Relaxed surfaces of SiFe3 (Pm-3n)

Miller indices refer to the conventional cell with roughly a = 4.5 Å. A slab's termination, or an adsorbate's site, needn't be the most stable one. Unless it was free, the lattice is the bulk crystal's, which may come from another functional.

A (211) slab (36 Fe and 12 Si atoms, net moment 93.4 μB), relaxed in r2SCAN:
48
Lattice="6.4051 0 0 0 7.8446 0 0 0 24.3095" pbc="T T F"
Fe 1.095 2.194 7.249
Fe 5.31 6.117 7.249
Fe 4.936 3.101 7.474
Fe 1.469 7.023 7.474
Si 3.337 1.231 7.62
Si 3.068 5.153 7.62
Fe 5.764 0.763 8.074
Fe 0.641 4.685 8.074
Fe 2.355 3.304 8.968
Fe 4.051 7.226 8.968
Fe 1.632 0.626 9.312
Fe 4.773 4.549 9.312
Si 0.016 2.662 9.47
Si 6.389 6.584 9.47
Fe 4.013 2.011 9.879
Fe 2.392 5.934 9.879
Fe 5.616 0.688 10.787
Fe 0.789 4.61 10.787
Si 3.217 0.007 11.23
Fe 1.626 1.947 11.23
Si 3.188 3.93 11.23
Fe 4.779 5.869 11.23
Fe 5.598 3.285 11.712
Fe 0.807 7.207 11.712
Fe 4.009 1.945 12.597
Fe 2.396 5.867 12.597
Si 0.014 1.3 13.079
Fe 1.576 3.283 13.08
Si 6.391 5.222 13.079
Fe 4.829 7.205 13.08
Fe 2.413 0.619 13.523
Fe 3.992 4.542 13.523
Fe 5.595 3.218 14.43
Fe 0.81 7.141 14.43
Si 3.187 2.568 14.839
Si 3.218 6.49 14.839
Fe 4.835 0.681 14.998
Fe 1.57 4.603 14.998
Fe 0.848 1.926 15.341
Fe 5.557 5.848 15.341
Fe 2.562 0.545 16.236
Fe 3.843 4.467 16.236
Si 0.134 0.076 16.689
Si 6.271 3.999 16.689
Fe 4.671 2.129 16.835
Fe 1.734 6.051 16.835
Fe 2.108 3.035 17.061
Fe 4.297 6.958 17.061

A (100) slab (36 Fe and 12 Si atoms, net moment 92.8 μB), relaxed in r2SCAN:
48
Lattice="6.4051 0 0 0 6.4051 0 0 0 27.7273" pbc="T T F"
Fe 1.601 1.601 7.111
Si 3.209 3.209 8.217
Si 6.399 6.399 8.217
Fe 3.964 0.833 8.362
Fe 5.644 2.37 8.362
Fe 0.833 3.964 8.362
Fe 2.37 5.644 8.362
Fe 4.804 4.804 9.139
Fe 1.601 1.601 9.341
Fe 5.605 0.798 10.502
Fe 4.003 2.405 10.502
Si 6.404 3.204 10.546
Fe 2.405 4.003 10.502
Fe 0.798 5.605 10.502
Si 3.204 6.404 10.546
Fe 4.804 4.804 11.525
Fe 1.601 1.601 11.631
Fe 4.008 0.8 12.747
Fe 5.6 2.402 12.747
Si 3.204 3.204 12.743
Fe 0.8 4.008 12.747
Fe 2.402 5.6 12.747
Si 6.404 6.404 12.743
Fe 4.804 4.804 13.829
Fe 1.601 1.601 13.898
Si 3.201 0.001 14.984
Fe 5.605 0.806 14.98
Fe 4.003 2.397 14.98
Si 0.001 3.201 14.984
Fe 2.397 4.003 14.98
Fe 0.806 5.605 14.98
Fe 4.804 4.804 16.097
Fe 1.601 1.601 16.203
Si 0.001 0.001 17.181
Fe 4 0.8 17.226
Fe 5.607 2.402 17.226
Si 3.201 3.201 17.181
Fe 0.8 4 17.226
Fe 2.402 5.607 17.226
Fe 4.804 4.804 18.386
Fe 1.601 1.601 18.588
Fe 5.572 0.761 19.365
Fe 4.035 2.442 19.365
Fe 2.442 4.035 19.365
Fe 0.761 5.572 19.365
Si 3.196 0.006 19.51
Si 0.006 3.196 19.51
Fe 4.804 4.804 20.616

A (210) slab (72 Fe and 24 Si atoms, net moment 186.7 μB), relaxed in r2SCAN:
96
Lattice="4.5291 0 0 0 20.2547 0 0 0 26.2928" pbc="T T F"
Si 0 20.125 7.299
Fe 0 4.241 7.695
Fe 0 14.419 7.713
Fe 2.265 0.341 7.971
Fe 2.265 5.509 8.009
Fe 2.265 10.466 8.041
Si 2.265 13.224 8.049
Fe 2.265 15.694 8.022
Si 2.265 3.065 8.066
Fe 1.156 8.132 8.302
Fe 3.373 8.132 8.302
Fe 1.148 18.264 8.308
Fe 3.381 18.264 8.308
Fe 0 2.049 8.505
Fe 0 12.302 8.627
Si 0 6.117 9.128
Si 0 16.264 9.172
Fe 0 10.159 9.511
Fe 0 0.049 9.703
Fe 2.265 1.525 10.007
Fe 2.265 11.675 10.007
Fe 1.131 4.054 10.105
Fe 3.398 4.054 10.105
Fe 2.265 6.563 10.075
Fe 1.132 14.19 10.129
Fe 3.397 14.19 10.129
Fe 2.265 16.71 10.096
Si 2.265 9.169 10.235
Si 2.265 19.281 10.238
Fe 0 8.146 10.651
Fe 0 18.259 10.696
Si 0 2.054 11.123
Si 0 12.144 11.123
Fe 0 6.073 11.604
Fe 0 16.203 11.653
Fe 2.265 2.52 12.117
Si 2.265 5.046 12.122
Fe 2.265 7.555 12.139
Fe 2.265 12.641 12.121
Si 2.265 15.172 12.135
Fe 1.129 0.032 12.168
Fe 3.4 0.032 12.168
Fe 1.129 10.153 12.156
Fe 3.4 10.153 12.156
Fe 2.265 17.68 12.175
Fe 0 4.051 12.634
Fe 0 14.172 12.642
Si 0 8.089 13.13
Si 0 18.242 13.163
Fe 0 2.026 13.659
Fe 0 12.159 13.651
Fe 1.129 6.045 14.125
Fe 3.4 6.045 14.125
Fe 2.265 8.651 14.118
Fe 1.129 16.178 14.137
Fe 3.4 16.178 14.137
Si 2.265 1.03 14.17
Fe 2.265 3.556 14.176
Si 2.265 11.159 14.158
Fe 2.265 13.69 14.172
Fe 2.265 18.776 14.153
Fe 0 10.128 14.64
Fe 0 0.004 14.689
Si 0 4.022 15.169
Si 0 14.187 15.17
Fe 0 8.072 15.597
Fe 0 18.185 15.642
Si 2.265 7.05 16.055
Si 2.265 17.162 16.058
Fe 1.131 2.022 16.188
Fe 3.398 2.022 16.188
Fe 2.265 9.621 16.197
Fe 1.132 12.141 16.164
Fe 3.397 12.141 16.164
Fe 2.265 19.768 16.218
Fe 2.265 4.551 16.286
Fe 2.265 14.656 16.286
Fe 0 6.028 16.59
Fe 0 16.172 16.782
Si 0 10.067 17.121
Si 0 20.214 17.165
Fe 0 14.029 17.666
Fe 0 4.028 17.787
Fe 1.148 8.067 17.985
Fe 3.381 8.067 17.985
Fe 1.156 18.199 17.991
Fe 3.373 18.199 17.991
Si 2.265 3.011 18.227
Si 2.265 13.107 18.244
Fe 2.265 0.568 18.283
Fe 2.265 5.735 18.321
Fe 2.265 10.637 18.27
Fe 2.265 15.865 18.251
Fe 0 1.835 18.598
Fe 0 11.912 18.58
Si 0 6.206 18.994

A (111) slab (48 Fe and 16 Si atoms, net moment 124.1 μB), relaxed in r2SCAN:
64
Lattice="6.4051 0 0 0 11.0939 0 0 0 24.5995" pbc="T T F"
Fe 5.948 2.279 7.195
Fe 1.379 4.036 7.173
Fe 5.316 4.819 7.205
Si 3.083 5.624 7.829
Si 0.089 0.025 7.883
Fe 3.857 0.39 8.37
Fe 4.04 3.101 8.392
Fe 4.908 7.556 8.378
Fe 1.064 8.67 8.435
Fe 1.614 2.035 8.469
Fe 0.613 5.975 8.455
Si 6.34 3.709 9.176
Si 3.296 9.229 9.198
Fe 5.702 9.635 9.61
Fe 1.702 0.017 9.665
Fe 5.522 1.358 9.663
Fe 2.391 4.138 9.692
Fe 4.755 5.624 9.651
Fe 2.349 6.969 9.705
Si 3.185 1.85 10.396
Si 0.016 7.391 10.415
Fe 0.765 2.288 10.998
Fe 4.748 3.734 11.011
Fe 0.789 5.082 11.017
Fe 1.644 9.266 11.029
Fe 4.096 10.625 11.015
Fe 4.013 7.822 11.053
Si 3.163 5.555 11.639
Si 0.056 11.085 11.587
Fe 2.442 0.429 12.307
Fe 4.827 1.835 12.263
Fe 2.361 3.247 12.293
Fe 5.564 5.998 12.306
Fe 1.624 7.41 12.336
Fe 5.644 8.816 12.293
Si 6.366 3.69 12.961
Si 3.258 9.254 13.012
Fe 0.81 1.423 13.547
Fe 3.991 4.163 13.583
Fe 1.545 5.511 13.588
Fe 3.968 6.957 13.602
Fe 0.893 9.714 13.585
Fe 4.847 11.073 13.57
Si 3.219 1.854 14.185
Si 6.387 7.395 14.203
Fe 5.551 2.276 14.895
Fe 1.552 3.621 14.948
Fe 5.593 5.107 14.907
Fe 2.319 7.887 14.936
Fe 4.904 9.228 14.935
Fe 2.499 10.703 14.99
Si 0.093 0.016 15.401
Si 3.137 5.536 15.423
Fe 3.815 3.27 16.144
Fe 4.817 7.21 16.131
Fe 4.267 0.575 16.164
Fe 1.705 1.689 16.222
Fe 0.838 6.144 16.207
Fe 0.654 8.855 16.229
Si 3.291 9.22 16.717
Si 6.286 3.621 16.77
Fe 2.113 4.426 17.394
Fe 4.581 5.209 17.427
Fe 2.746 6.966 17.404

A (110) slab (24 Fe and 8 Si atoms, net moment 60.7 μB), relaxed in r2SCAN:
32
Lattice="4.5291 0 0 0 6.4051 0 0 0 26.9502" pbc="T T F"
Si 2.265 0.061 7.303
Fe 2.265 3.855 7.883
Fe 0 5.94 7.881
Fe 1.138 1.594 8.857
Fe 3.391 1.594 8.857
Fe 0 4.03 9.324
Fe 2.265 5.491 9.489
Si 2.265 3.184 10.338
Si 0 6.359 10.331
Fe 2.265 0.746 11.103
Fe 0 2.424 11.057
Fe 1.132 4.791 11.886
Fe 3.397 4.791 11.886
Fe 0 0.81 12.676
Fe 2.265 2.379 12.688
Si 0 3.19 13.465
Si 2.265 6.393 13.485
Fe 2.265 4.013 14.274
Fe 0 5.582 14.263
Fe 1.132 1.588 15.064
Fe 3.397 1.588 15.064
Fe 0 3.948 15.847
Fe 2.265 5.626 15.893
Si 2.265 3.156 16.619
Si 0 6.386 16.612
Fe 0 2.289 17.462
Fe 2.265 0.827 17.626
Fe 1.126 4.797 18.094
Fe 3.403 4.797 18.094
Fe 0 0.653 19.067
Fe 2.265 2.737 19.069
Si 0 3.264 19.647

A (321) slab (54 Fe and 18 Si atoms, net moment 140.2 μB), relaxed in r2SCAN with the first 26 atoms held:
72
Lattice="7.8446 0 0 2.6149 9.7839 0 0 0 25.034" pbc="T T F"
Fe 7.191 4.368 10.701
Fe 5.883 6.814 10.701
Fe 1.961 1.048 11.004
Fe 3.269 5.94 11.004
Si 3.922 8.386 11.004
Si 7.845 8.386 11.004
Fe 7.191 0.175 11.307
Fe 5.883 2.621 11.307
Fe 4.576 0.874 11.912
Fe 3.269 3.32 11.912
Fe 0.654 2.446 12.214
Si 1.307 4.892 12.214
Si 5.23 4.892 12.214
Fe 1.961 7.338 12.214
Fe 7.191 6.464 12.517
Fe 5.883 8.91 12.517
Fe 4.576 7.163 13.122
Fe 3.269 9.609 13.122
Si 2.615 1.398 13.425
Si 6.537 1.398 13.425
Fe 7.191 3.844 13.425
Fe 8.498 8.736 13.425
Fe 4.576 2.97 13.727
Fe 3.269 5.416 13.727
Fe 1.961 3.669 14.333
Fe 8.498 6.115 14.333
Fe 2.971 7.809 7.209
Fe 7.399 1.444 7.469
Si 8.869 9.046 7.459
Fe 4.386 0.992 7.646
Fe 8.657 6.493 7.559
Si 5.126 9.199 7.556
Fe 3.504 3.463 7.809
Fe 8.361 3.919 8.195
Fe 2.043 1.712 8.396
Fe 5.972 2.977 8.593
Si 6.546 5.518 8.597
Si 2.692 5.62 8.632
Fe 7.092 7.921 8.567
Fe 4.561 7.197 8.839
Fe 3.255 9.675 8.972
Fe 5.806 0.529 9.477
Fe 9.803 7.895 9.556
Fe 4.632 4.527 9.769
Si 3.943 2.122 9.869
Si 7.866 2.104 9.856
Fe 5.92 9.424 9.852
Fe 1.933 3.711 10.055
Fe 8.508 6.118 10.096
Fe 4.556 0.349 14.64
Si 2.64 7.667 14.581
Si 6.498 7.674 14.571
Fe 5.816 5.243 14.652
Fe 0.618 1.926 14.881
Fe 4.628 9.264 15.002
Fe 7.223 0.106 15.436
Fe 5.916 2.546 15.583
Fe 3.164 1.856 15.709
Si 7.845 4.212 15.804
Si 3.858 4.234 15.863
Fe 4.529 6.743 15.954
Fe 8.457 8.071 15.974
Fe 2.073 5.872 16.218
Fe 7.046 6.376 16.624
Fe 6.084 8.809 16.801
Si 5.504 0.438 17
Si 1.481 0.828 17
Fe 1.835 3.315 16.998
Fe 3.059 8.374 16.956
Fe 5.827 4.332 17.239
Fe 7.365 2.181 17.341
Fe 4.348 2.421 17.572

A (221) slab (42 Fe and 14 Si atoms, net moment 109.3 μB), relaxed in r2SCAN with the first 20 atoms held:
56
Lattice="6.4051 0 0 3.2025 9.6076 0 0 0 24.3304" pbc="T T F"
Fe 4.804 5.871 10.467
Si 6.405 2.135 10.844
Fe 7.206 4.537 10.844
Fe 8.807 9.341 10.844
Fe 4.804 8.006 11.222
Fe 4.003 1.868 11.599
Si 3.203 4.27 11.599
Fe 2.402 6.672 11.599
Fe 1.601 0.534 11.977
Fe 5.604 4.003 12.354
Si 6.405 6.405 12.354
Fe 7.206 8.807 12.354
Fe 1.601 2.669 12.731
Fe 5.604 1.334 13.109
Fe 4.003 6.138 13.109
Si 3.203 8.54 13.109
Fe 1.601 4.804 13.486
Si 3.203 1.068 13.864
Fe 4.003 3.469 13.864
Fe 5.604 8.273 13.864
Fe 3.621 8.327 7.136
Si 6.32 1.086 7.218
Fe 5.233 3.402 7.243
Fe 8.101 6.667 7.602
Fe 2.549 0.956 7.828
Fe 4.16 5.754 7.85
Si 3.058 3.38 7.966
Fe 7.965 8.927 8.3
Fe 5.553 7.815 8.485
Fe 7.123 2.94 8.556
Si 6.377 5.283 8.621
Fe 4.736 1.557 8.997
Fe 0.869 0.266 9.302
Fe 2.445 5.149 9.368
Si 3.237 7.476 9.415
Fe 4.799 3.706 9.763
Fe 2.353 2.403 10.11
Fe 7.168 7.188 10.068
Si 6.403 9.591 10.133
Fe 8.029 6.957 14.181
Si 6.447 3.207 14.55
Fe 0.876 0.79 14.631
Fe 5.653 5.592 14.624
Fe 7.965 9.116 14.958
Si 3.169 5.321 15.355
Fe 3.938 7.725 15.379
Fe 2.348 2.849 15.463
Fe 4.804 1.71 15.624
Si 6.478 7.452 15.997
Fe 2.529 0.205 16.147
Fe 7.292 4.959 16.178
Fe 4.868 3.932 16.364
Si 9.548 9.584 16.73
Fe 6.84 2.345 16.834
Fe 8.66 7.153 16.863
Fe 4.749 6.227 17.045

A (310) slab (48 Fe and 16 Si atoms, net moment 124.6 μB), relaxed in r2SCAN with the first 22 atoms held:
64
Lattice="4.5291 0 0 0 14.3222 0 0 0 25.5978" pbc="T T F"
Fe 1.132 9.309 11.009
Fe 3.397 9.309 11.009
Fe 0 1.074 11.367
Fe 2.265 11.816 11.367
Si 2.265 0 11.725
Si 0 7.161 11.725
Fe 2.265 2.506 12.083
Fe 0 13.248 12.083
Fe 1.132 5.013 12.441
Fe 3.397 5.013 12.441
Fe 2.265 7.519 12.799
Fe 0 11.1 12.799
Si 0 2.864 13.157
Si 2.265 10.026 13.157
Fe 0 8.951 13.515
Fe 2.265 12.532 13.515
Fe 1.132 0.716 13.873
Fe 3.397 0.716 13.873
Fe 2.265 3.223 14.231
Fe 0 6.803 14.231
Si 2.265 5.729 14.589
Si 0 12.89 14.589
Fe 0 14.209 7.238
Si 2.265 13.031 7.473
Si 0 5.566 7.616
Fe 2.265 1.13 7.704
Fe 0 12.047 7.95
Fe 1.147 3.585 8.343
Fe 3.382 3.585 8.343
Fe 2.265 5.944 8.362
Fe 0 9.784 8.69
Si 0 1.497 8.929
Si 2.265 8.618 8.863
Fe 2.265 11.113 9.024
Fe 0 7.512 9.14
Fe 1.134 13.659 9.637
Fe 3.395 13.659 9.637
Fe 2.265 1.794 9.909
Fe 0 5.385 10.021
Si 2.265 4.313 10.385
Si 0 11.509 10.35
Fe 2.265 6.805 10.565
Fe 0 3.237 10.716
Fe 0 4.645 14.928
Fe 2.265 8.254 14.985
Fe 1.132 10.728 15.292
Fe 3.397 10.728 15.292
Fe 0 2.488 15.626
Fe 2.265 13.214 15.758
Si 2.265 1.389 15.905
Si 0 8.543 15.99
Fe 2.265 3.957 16.44
Fe 0 0.326 16.47
Fe 1.136 6.435 16.623
Fe 3.393 6.435 16.623
Fe 0 12.4 17.037
Fe 2.265 8.956 17.199
Si 0 4.38 17.449
Si 2.265 11.409 17.488
Fe 0 10.183 17.664
Fe 1.135 2.185 17.917
Fe 3.394 2.185 17.917
Fe 2.265 14.135 17.882
Fe 2.265 5.16 18.378
